Relaxed structures from a DFT study of CH3I adsorbed on Si-terminated tetragonal WSi2(112)

They can include metastable forms and reference structures, such as a clean host or a free molecule. Learned potentials proposed many of the starting structures, and made any amorphous part.

A slab (CH3ISi60W24), relaxed in rev-vdW-DF2 with the first 48 atoms held:
89
Lattice="12.8777 0 0 -3.2607 9.6582 0 0 0 25" pbc="T T F"
Si 3.079 3.092 6
Si 9.518 3.092 6
Si -0.154 6.311 6
Si 6.285 6.311 6
Si 3.051 9.531 6
Si 9.49 9.531 6
Si 5.51 2.3 6.67
Si 11.949 2.3 6.67
Si 2.276 5.519 6.67
Si 8.715 5.519 6.67
Si -0.957 8.739 6.67
Si 5.482 8.739 6.67
W 1.479 1.485 7.322
W 7.918 1.485 7.322
W 4.685 4.705 7.322
W 11.124 4.705 7.322
W 1.451 7.924 7.322
W 7.89 7.924 7.322
Si 3.887 0.671 7.973
Si 10.326 0.671 7.973
Si 0.654 3.89 7.973
Si 7.093 3.89 7.973
Si 3.86 7.109 7.973
Si 10.299 7.109 7.973
Si 3.085 3.098 8.643
Si 9.524 3.098 8.643
Si -0.148 6.317 8.643
Si 6.29 6.317 8.643
Si 3.057 9.537 8.643
Si 9.496 9.537 8.643
W 5.493 2.283 9.294
W 11.932 2.283 9.294
W 2.26 5.503 9.294
W 8.699 5.503 9.294
W -0.973 8.722 9.294
W 5.465 8.722 9.294
Si 1.462 1.468 9.946
Si 7.901 1.468 9.946
Si 4.668 4.688 9.946
Si 11.107 4.688 9.946
Si 1.435 7.907 9.946
Si 7.874 7.907 9.946
Si 3.893 0.676 10.616
Si 10.332 0.676 10.616
Si 0.66 3.896 10.616
Si 7.099 3.896 10.616
Si 3.866 7.115 10.616
Si 10.304 7.115 10.616
W 3.08 3.088 11.283
W 9.515 3.089 11.271
W -0.157 6.31 11.274
W 6.283 6.306 11.271
W 3.048 9.529 11.269
W 9.489 9.528 11.271
Si 2.264 5.528 11.85
Si 5.506 2.294 11.884
Si 11.938 2.298 11.879
Si 8.71 5.518 11.881
Si -0.962 8.736 11.886
Si 5.48 8.74 11.881
Si 4.687 4.674 12.739
Si 1.464 1.45 12.753
Si 7.907 1.454 12.758
Si 11.107 4.672 12.761
Si 1.435 7.894 12.766
Si 7.876 7.891 12.764
W 3.919 0.701 13.185
W 10.357 0.703 13.182
W 0.68 3.922 13.173
W 7.122 3.924 13.18
W 3.892 7.142 13.179
W 10.329 7.143 13.18
Si 3.078 3.029 13.897
Si 9.526 3.049 13.888
Si -0.148 6.258 13.892
Si 6.293 6.265 13.889
Si 3.063 9.486 13.877
Si 9.501 9.486 13.887
Si 2.529 5.383 14.331
Si -0.707 2.206 14.379
Si 5.731 2.199 14.393
Si 8.922 5.43 14.388
Si -0.745 8.638 14.4
Si 5.698 8.641 14.385
H 3.368 7.718 16.523
H 1.636 8.08 16.915
C 2.555 7.587 17.246
I 2.147 5.469 17.278
H 2.843 7.874 18.261

A slab (CH3ISi60W24), relaxed in rev-vdW-DF2 with the first 48 atoms held:
89
Lattice="12.8777 0 0 -3.2607 9.6582 0 0 0 25" pbc="T T F"
Si 3.079 3.092 6
Si 9.518 3.092 6
Si -0.154 6.311 6
Si 6.285 6.311 6
Si 3.051 9.531 6
Si 9.49 9.531 6
Si 5.51 2.3 6.67
Si 11.949 2.3 6.67
Si 2.276 5.519 6.67
Si 8.715 5.519 6.67
Si -0.957 8.739 6.67
Si 5.482 8.739 6.67
W 1.479 1.485 7.322
W 7.918 1.485 7.322
W 4.685 4.705 7.322
W 11.124 4.705 7.322
W 1.451 7.924 7.322
W 7.89 7.924 7.322
Si 3.887 0.671 7.973
Si 10.326 0.671 7.973
Si 0.654 3.89 7.973
Si 7.093 3.89 7.973
Si 3.86 7.109 7.973
Si 10.299 7.109 7.973
Si 3.085 3.098 8.643
Si 9.524 3.098 8.643
Si -0.148 6.317 8.643
Si 6.29 6.317 8.643
Si 3.057 9.537 8.643
Si 9.496 9.537 8.643
W 5.493 2.283 9.294
W 11.932 2.283 9.294
W 2.26 5.503 9.294
W 8.699 5.503 9.294
W -0.973 8.722 9.294
W 5.465 8.722 9.294
Si 1.462 1.468 9.946
Si 7.901 1.468 9.946
Si 4.668 4.688 9.946
Si 11.107 4.688 9.946
Si 1.435 7.907 9.946
Si 7.874 7.907 9.946
Si 3.893 0.676 10.616
Si 10.332 0.676 10.616
Si 0.66 3.896 10.616
Si 7.099 3.896 10.616
Si 3.866 7.115 10.616
Si 10.304 7.115 10.616
W 3.079 3.089 11.282
W 9.515 3.089 11.271
W -0.157 6.309 11.27
W 6.283 6.306 11.27
W 3.048 9.529 11.271
W 9.489 9.528 11.27
Si 2.266 5.527 11.849
Si 5.506 2.294 11.883
Si 11.938 2.298 11.88
Si 8.71 5.517 11.884
Si -0.962 8.736 11.885
Si 5.48 8.74 11.878
Si 4.686 4.676 12.739
Si 1.464 1.452 12.755
Si 7.904 1.453 12.76
Si 11.105 4.673 12.764
Si 1.436 7.896 12.769
Si 7.875 7.891 12.765
W 3.918 0.701 13.184
W 10.354 0.702 13.182
W 0.68 3.923 13.175
W 7.121 3.923 13.18
W 3.892 7.141 13.177
W 10.328 7.143 13.18
Si 3.081 3.037 13.898
Si 9.524 3.052 13.887
Si -0.148 6.271 13.876
Si 6.293 6.269 13.887
Si 3.06 9.484 13.889
Si 9.499 9.486 13.885
Si 2.503 5.404 14.334
Si -0.714 2.202 14.378
Si 5.719 2.207 14.39
Si 8.909 5.439 14.397
Si -0.759 8.652 14.4
Si 5.677 8.651 14.381
H -0.233 4.264 16.5
I 1.955 5.592 17.276
H -0.727 5.815 17.304
C -0.098 4.923 17.366
H -0.217 4.392 18.314

A slab (CH3ISi60W24), relaxed in rev-vdW-DF2 with the first 48 atoms held:
89
Lattice="12.8777 0 0 -3.2607 9.6582 0 0 0 25" pbc="T T F"
Si 3.079 3.092 6
Si 9.518 3.092 6
Si -0.154 6.311 6
Si 6.285 6.311 6
Si 3.051 9.531 6
Si 9.49 9.531 6
Si 5.51 2.3 6.67
Si 11.949 2.3 6.67
Si 2.276 5.519 6.67
Si 8.715 5.519 6.67
Si -0.957 8.739 6.67
Si 5.482 8.739 6.67
W 1.479 1.485 7.322
W 7.918 1.485 7.322
W 4.685 4.705 7.322
W 11.124 4.705 7.322
W 1.451 7.924 7.322
W 7.89 7.924 7.322
Si 3.887 0.671 7.973
Si 10.326 0.671 7.973
Si 0.654 3.89 7.973
Si 7.093 3.89 7.973
Si 3.86 7.109 7.973
Si 10.299 7.109 7.973
Si 3.085 3.098 8.643
Si 9.524 3.098 8.643
Si -0.148 6.317 8.643
Si 6.29 6.317 8.643
Si 3.057 9.537 8.643
Si 9.496 9.537 8.643
W 5.493 2.283 9.294
W 11.932 2.283 9.294
W 2.26 5.503 9.294
W 8.699 5.503 9.294
W -0.973 8.722 9.294
W 5.465 8.722 9.294
Si 1.462 1.468 9.946
Si 7.901 1.468 9.946
Si 4.668 4.688 9.946
Si 11.107 4.688 9.946
Si 1.435 7.907 9.946
Si 7.874 7.907 9.946
Si 3.893 0.676 10.616
Si 10.332 0.676 10.616
Si 0.66 3.896 10.616
Si 7.099 3.896 10.616
Si 3.866 7.115 10.616
Si 10.304 7.115 10.616
W 3.077 3.089 11.271
W 9.514 3.09 11.269
W -0.158 6.309 11.271
W 6.285 6.308 11.283
W 3.048 9.53 11.274
W 9.488 9.525 11.271
Si 5.47 8.747 11.85
Si 5.505 2.297 11.886
Si 11.946 2.301 11.881
Si 2.266 5.517 11.879
Si 8.712 5.513 11.884
Si -0.963 8.738 11.881
Si 7.893 7.894 12.739
Si 1.465 1.452 12.764
Si 7.901 1.455 12.766
Si 4.669 4.67 12.754
Si 11.113 4.674 12.758
Si 1.435 7.892 12.761
W 3.917 0.704 13.18
W 10.358 0.704 13.179
W 0.684 3.923 13.182
W 7.124 3.92 13.185
W 3.885 7.142 13.172
W 10.327 7.143 13.18
Si 3.089 3.047 13.887
Si 9.529 3.047 13.878
Si 6.284 6.249 13.898
Si -0.146 6.269 13.888
Si 3.058 9.478 13.892
Si 9.498 9.485 13.888
Si 5.733 8.604 14.331
Si -0.716 2.204 14.386
Si 5.72 2.2 14.401
Si 2.498 5.426 14.379
Si 8.936 5.419 14.393
Si -0.75 8.65 14.388
H 9.847 1.287 16.583
H 8.08 1.619 16.802
C 8.974 1.154 17.23
I 5.34 8.688 17.279
H 9.159 1.47 18.26

A slab (CH3ISi60W24), relaxed in rev-vdW-DF2 with the first 48 atoms held:
89
Lattice="12.8777 0 0 -3.2607 9.6582 0 0 0 25" pbc="T T F"
Si 3.079 3.092 6
Si 9.518 3.092 6
Si -0.154 6.311 6
Si 6.285 6.311 6
Si 3.051 9.531 6
Si 9.49 9.531 6
Si 5.51 2.3 6.67
Si 11.949 2.3 6.67
Si 2.276 5.519 6.67
Si 8.715 5.519 6.67
Si -0.957 8.739 6.67
Si 5.482 8.739 6.67
W 1.479 1.485 7.322
W 7.918 1.485 7.322
W 4.685 4.705 7.322
W 11.124 4.705 7.322
W 1.451 7.924 7.322
W 7.89 7.924 7.322
Si 3.887 0.671 7.973
Si 10.326 0.671 7.973
Si 0.654 3.89 7.973
Si 7.093 3.89 7.973
Si 3.86 7.109 7.973
Si 10.299 7.109 7.973
Si 3.085 3.098 8.643
Si 9.524 3.098 8.643
Si -0.148 6.317 8.643
Si 6.29 6.317 8.643
Si 3.057 9.537 8.643
Si 9.496 9.537 8.643
W 5.493 2.283 9.294
W 11.932 2.283 9.294
W 2.26 5.503 9.294
W 8.699 5.503 9.294
W -0.973 8.722 9.294
W 5.465 8.722 9.294
Si 1.462 1.468 9.946
Si 7.901 1.468 9.946
Si 4.668 4.688 9.946
Si 11.107 4.688 9.946
Si 1.435 7.907 9.946
Si 7.874 7.907 9.946
Si 3.893 0.676 10.616
Si 10.332 0.676 10.616
Si 0.66 3.896 10.616
Si 7.099 3.896 10.616
Si 3.866 7.115 10.616
Si 10.304 7.115 10.616
W 3.076 3.09 11.271
W 9.517 3.089 11.276
W -0.156 6.309 11.269
W 6.282 6.312 11.277
W 3.049 9.529 11.27
W 9.485 9.53 11.268
Si 8.721 5.512 11.846
Si 5.506 2.29 11.879
Si 11.946 2.295 11.883
Si 2.272 5.516 11.882
Si -0.956 8.737 11.882
Si 5.476 8.737 11.886
Si 1.452 1.47 12.767
Si 7.888 1.468 12.77
Si 4.652 4.687 12.759
Si 11.099 4.687 12.774
Si 1.421 7.907 12.771
Si 7.861 7.921 12.751
W 3.92 0.7 13.181
W 10.359 0.697 13.181
W 0.685 3.92 13.179
W 7.123 3.916 13.171
W 3.892 7.138 13.18
W 10.33 7.142 13.178
Si 3.046 3.099 13.886
Si 9.486 3.096 13.894
Si -0.187 6.315 13.884
Si 6.244 6.309 13.887
Si 3.023 9.538 13.884
Si 9.466 9.541 13.875
Si 8.634 5.697 14.331
Si 11.908 2.443 14.398
Si 5.451 2.476 14.385
Si 2.227 5.676 14.396
Si -1.001 8.889 14.394
Si 5.428 8.895 14.405
H 9.762 7.856 16.684
H 8 8.263 16.802
I 8.379 5.651 17.291
C 8.847 7.757 17.276
H 8.986 8.061 18.317

A slab (CH3ISi60W24), relaxed in rev-vdW-DF2 with the first 48 atoms held:
89
Lattice="12.8777 0 0 -3.2607 9.6582 0 0 0 25" pbc="T T F"
Si 3.079 3.092 6
Si 9.518 3.092 6
Si -0.154 6.311 6
Si 6.285 6.311 6
Si 3.051 9.531 6
Si 9.49 9.531 6
Si 5.51 2.3 6.67
Si 11.949 2.3 6.67
Si 2.276 5.519 6.67
Si 8.715 5.519 6.67
Si -0.957 8.739 6.67
Si 5.482 8.739 6.67
W 1.479 1.485 7.322
W 7.918 1.485 7.322
W 4.685 4.705 7.322
W 11.124 4.705 7.322
W 1.451 7.924 7.322
W 7.89 7.924 7.322
Si 3.887 0.671 7.973
Si 10.326 0.671 7.973
Si 0.654 3.89 7.973
Si 7.093 3.89 7.973
Si 3.86 7.109 7.973
Si 10.299 7.109 7.973
Si 3.085 3.098 8.643
Si 9.524 3.098 8.643
Si -0.148 6.317 8.643
Si 6.29 6.317 8.643
Si 3.057 9.537 8.643
Si 9.496 9.537 8.643
W 5.493 2.283 9.294
W 11.932 2.283 9.294
W 2.26 5.503 9.294
W 8.699 5.503 9.294
W -0.973 8.722 9.294
W 5.465 8.722 9.294
Si 1.462 1.468 9.946
Si 7.901 1.468 9.946
Si 4.668 4.688 9.946
Si 11.107 4.688 9.946
Si 1.435 7.907 9.946
Si 7.874 7.907 9.946
Si 3.893 0.676 10.616
Si 10.332 0.676 10.616
Si 0.66 3.896 10.616
Si 7.099 3.896 10.616
Si 3.866 7.115 10.616
Si 10.304 7.115 10.616
W 3.079 3.089 11.282
W 9.515 3.089 11.271
W -0.157 6.309 11.271
W 6.283 6.306 11.27
W 3.048 9.529 11.271
W 9.489 9.528 11.27
Si 2.266 5.527 11.849
Si 5.506 2.294 11.883
Si 11.938 2.298 11.879
Si 8.71 5.517 11.884
Si -0.962 8.736 11.885
Si 5.48 8.74 11.878
Si 4.686 4.676 12.739
Si 1.464 1.452 12.755
Si 7.904 1.453 12.76
Si 11.106 4.673 12.764
Si 1.436 7.896 12.77
Si 7.874 7.891 12.764
W 3.918 0.701 13.184
W 10.354 0.702 13.182
W 0.681 3.923 13.175
W 7.122 3.923 13.18
W 3.892 7.141 13.177
W 10.328 7.143 13.18
Si 3.082 3.037 13.898
Si 9.524 3.051 13.888
Si -0.148 6.271 13.876
Si 6.293 6.269 13.887
Si 3.06 9.484 13.889
Si 9.499 9.485 13.885
Si 2.503 5.405 14.334
Si -0.713 2.2 14.377
Si 5.719 2.207 14.39
Si 8.91 5.438 14.397
Si -0.759 8.652 14.4
Si 5.676 8.651 14.381
H -0.222 4.242 16.506
I 1.951 5.597 17.273
H -0.732 5.8 17.287
C -0.097 4.914 17.363
H -0.216 4.395 18.317
